Relaxed structures from a DFT study of these cases:
- the reaction O-H* + Ru(EtCp)2 → O-Ru(EtCp)* + EtCpH (Ru(EtCp)2 = bis(ethylcyclopentadienyl)ruthenium) on methylated amorphous SiO2 (a model of SiOCH), with 2.8 Si-CH3 and 1.4 OH per nm²
- bis(ethylcyclopentadienyl)ruthenium adsorbed on methylated amorphous SiO2 (a model of SiOCH), with 2.8 Si-CH3 and 1.4 OH per nm²

They can include metastable forms and reference structures, such as a clean host or a free molecule. Learned potentials proposed many of the starting structures, and made any amorphous part.

A slab (C11H28O56RuSi29), relaxed in r2SCAN+rVV10 with the first 34 atoms held:
125
Lattice="12.0481 0 0 -0.1842 12.0409 0 0 0 32.5" pbc="T T F"
H 6.495 8.504 6
H 1.397 2.37 6.221
H 5.891 4.253 6.189
H 11.44 11.547 6.236
O 0.269 11.591 6.618
O 0.771 2.226 6.933
O 8.161 3.645 7.092
H 10.633 4.226 7.212
Si 6.606 3.958 7.436
Si 6.571 8.685 7.449
Si 0.771 0.764 7.654
O 7.192 10.182 7.744
H 2.94 4.14 7.884
Si 9.444 3.98 8.027
O 5.941 2.668 8.148
O 7.549 7.546 8.092
O 5.076 8.57 8.086
O 2.237 0.405 8.21
O 6.488 5.182 8.481
O 9.145 0.083 8.704
O 11.695 0.874 8.784
O 9.067 5.368 8.81
O 3.884 10.753 8.875
O 9.703 2.679 8.951
Si 7.654 6.183 8.968
Si 7.948 10.878 9.001
Si 3.326 0.06 9.347
Si 10.2 1.178 9.301
Si 4.285 9.267 9.312
O 8.806 9.659 9.647
O 2.968 8.441 9.835
O 6.863 11.426 10.101
O 5.329 9.28 10.562
O 2.308 11.819 10.685
Si 3.017 4.3 9.332
O 3.013 5.895 9.465
O 4.472 1.165 9.662
Si 5.369 2.514 9.672
O 4.387 3.747 9.989
O 1.807 3.61 10.165
O 7.299 6.467 10.513
Si 2.85 7.023 10.58
O 6.532 2.624 10.82
O 10.321 1.084 10.903
Si 9.204 9.478 11.212
O 1.41 6.79 11.294
O 11.726 3.253 11.538
O 10.681 10.027 11.472
O 4.137 7.029 11.581
Si 1.294 3.319 11.675
O 9.019 7.963 11.719
Si 7.096 11.465 11.713
Si 10.464 2.327 11.932
O 9.04 3.154 11.865
Si 7.672 7.089 11.949
Si 4.971 8.398 11.914
Si 7.582 2.41 12.045
Si 2 0.301 12.128
O 7.933 0.843 12.069
O 8.174 10.345 12.095
O 1.978 1.937 12.223
O 0.307 11.852 12.317
O 6.409 7.965 12.518
O 1.665 4.577 12.666
O 5.863 11.26 12.74
Si 1.142 6.13 12.757
Si 11.431 10.621 12.774
O 3.974 9.242 12.863
O 7.986 5.948 13.022
O 11.674 6.152 13.344
O 0.302 9.381 13.257
O 2.734 11.616 13.253
O 10.754 1.823 13.421
O 7.09 2.75 13.554
H 9.245 3.884 13.779
O 1.911 7.174 13.754
Si 3.351 10.276 13.944
O 10.395 11.242 13.866
Si 1.122 8.498 14.338
Si 5.972 11.236 14.402
Si 10.356 0.698 14.525
O 9.178 4.299 14.648
Si 8.481 5.775 14.566
H 7.068 9.1 14.697
H 8.277 10.377 14.734
O 6.239 0.715 14.931
O 8.798 1.003 14.861
Si 7.402 1.849 14.921
Si 11.26 6.527 14.914
O 9.668 6.845 14.927
O 2.267 9.501 14.882
O 4.526 10.72 14.937
C 7.27 10.113 15.047
H 3.333 0.97 15.277
H 2.278 3.45 15.382
H 6.223 5.415 15.43
O 0.019 7.901 15.358
H 11.536 4.204 15.73
C 7.072 6.038 15.713
H 6.754 7.082 15.662
O 11.279 0.835 15.82
C 11.805 5.205 16.068
H 7.229 10.115 16.14
C 2.914 1.442 16.152
C 2.357 2.76 16.21
H 0.843 5.268 16.167
C 7.229 2.753 16.508
H 6.288 3.303 16.553
Ru 0.879 1.357 16.671
H 8.054 3.43 16.705
H 7.335 5.822 16.749
H 2.927 10.829 17.012
H 11.376 5.36 17.061
H 7.203 1.996 17.295
C 2.794 0.839 17.449
H 5.161 11.912 17.417
C 1.898 2.978 17.552
C 3.073 11.52 17.843
H 1.392 3.857 17.918
C 4.552 11.539 18.242
C 2.177 1.801 18.306
H 4.896 10.535 18.495
H 2.462 11.159 18.675
H 4.903 0.146 19.105
H 1.899 1.629 19.335

A slab (C18H38O56RuSi29), relaxed in r2SCAN+rVV10 with the first 34 atoms held:
142
Lattice="12.0481 0 0 -0.1842 12.0409 0 0 0 32.5" pbc="T T F"
H 6.495 8.504 6
H 1.397 2.37 6.221
H 5.891 4.253 6.189
H 11.44 11.547 6.236
O 0.269 11.59 6.618
O 0.771 2.226 6.933
O 8.161 3.645 7.092
H 10.634 4.226 7.212
Si 6.606 3.958 7.436
Si 6.571 8.685 7.449
Si 0.771 0.764 7.654
O 7.192 10.182 7.744
H 2.94 4.14 7.884
Si 9.444 3.98 8.027
O 5.941 2.668 8.148
O 7.549 7.546 8.092
O 5.076 8.57 8.086
O 2.237 0.405 8.21
O 6.488 5.182 8.481
O 9.145 0.083 8.704
O 11.695 0.874 8.784
O 9.067 5.368 8.81
O 3.884 10.753 8.875
O 9.703 2.679 8.951
Si 7.654 6.183 8.968
Si 7.948 10.878 9
Si 3.326 0.06 9.346
Si 10.2 1.178 9.301
Si 4.285 9.267 9.312
O 8.806 9.659 9.647
O 2.968 8.441 9.835
O 6.863 11.426 10.101
O 5.329 9.28 10.562
O 2.308 11.819 10.685
Si 3.011 4.297 9.33
O 3.004 5.892 9.469
O 4.473 1.164 9.663
Si 5.366 2.517 9.67
O 4.379 3.745 9.99
O 1.797 3.592 10.143
O 7.305 6.467 10.514
Si 2.847 7.023 10.581
O 6.534 2.637 10.811
O 10.321 1.083 10.903
Si 9.193 9.488 11.219
O 1.405 6.795 11.292
O 11.722 3.254 11.535
O 10.661 10.05 11.509
O 4.136 7.029 11.58
Si 1.292 3.311 11.658
O 9.019 7.971 11.72
Si 7.084 11.473 11.716
Si 10.465 2.325 11.931
O 9.04 3.153 11.881
Si 7.677 7.09 11.95
Si 4.973 8.395 11.915
O 7.93 0.852 12.049
Si 7.573 2.415 12.04
Si 2.004 0.293 12.129
O 8.16 10.351 12.103
O 1.967 1.928 12.21
O 0.315 11.833 12.335
O 6.411 7.962 12.517
O 1.679 4.569 12.635
Si 1.151 6.115 12.751
Si 11.442 10.608 12.806
O 5.856 11.289 12.753
O 3.988 9.245 12.869
O 8.001 5.955 13.024
O 2.738 11.608 13.249
O 0.284 9.347 13.279
O 10.775 1.805 13.413
O 11.691 6.123 13.351
O 7.059 2.756 13.541
H 9.223 3.893 13.718
O 1.93 7.154 13.744
Si 3.356 10.275 13.949
O 10.466 11.242 13.958
H 3.512 3.13 14.213
Si 1.135 8.464 14.342
Si 5.954 11.263 14.42
Si 10.329 0.714 14.526
O 9.175 4.272 14.606
Si 8.495 5.759 14.566
H 7.04 9.124 14.715
H 8.262 10.389 14.74
O 8.759 0.986 14.781
Si 7.383 1.862 14.908
Si 11.287 6.477 14.931
O 9.696 6.806 14.948
O 2.268 9.486 14.866
O 6.21 0.741 14.955
O 4.516 10.726 14.953
C 7.255 10.137 15.06
H 1.456 2.066 15.194
H 2.87 1.025 15.345
C 3.348 3.115 15.291
H 6.229 5.408 15.419
O 0.05 7.849 15.372
H 2.93 4.081 15.585
C 2.426 1.961 15.692
H 11.435 4.157 15.72
C 7.085 6.018 15.712
H 6.778 7.066 15.672
H 4.317 3.006 15.78
O 11.081 1.022 15.908
H 0.85 5.081 16.119
C 11.808 5.123 16.059
H 7.22 10.141 16.152
H 11.862 0.6 16.299
H 0.091 10.51 16.389
C 7.323 2.75 16.512
H 6.441 3.381 16.612
H 8.214 3.347 16.688
H 7.344 5.788 16.746
H 11.436 5.302 17.071
C 2.231 1.897 17.174
H 7.265 1.978 17.285
H 2.579 9.929 17.254
C 0.437 10.562 17.412
H 0.162 2.678 17.517
H 9.626 9.36 17.458
H 9.931 11.829 17.735
H 4.224 1.146 17.851
C 1.094 2.331 17.934
C 1.745 10.217 17.872
C 3.246 1.523 18.112
Ru 1.519 0.239 18.435
C 9.408 9.847 18.411
H 8.334 10.036 18.461
C 11.67 10.893 18.546
C 10.198 11.152 18.548
H 9.667 9.148 19.209
C 1.409 2.229 19.322
C 1.747 10.329 19.295
C 2.743 1.729 19.433
H 9.927 11.656 19.481
C 0.444 10.744 19.705
H 2.589 10.143 19.943
H 0.757 2.481 20.143
H 3.272 1.532 20.352
H 0.122 10.92 20.721
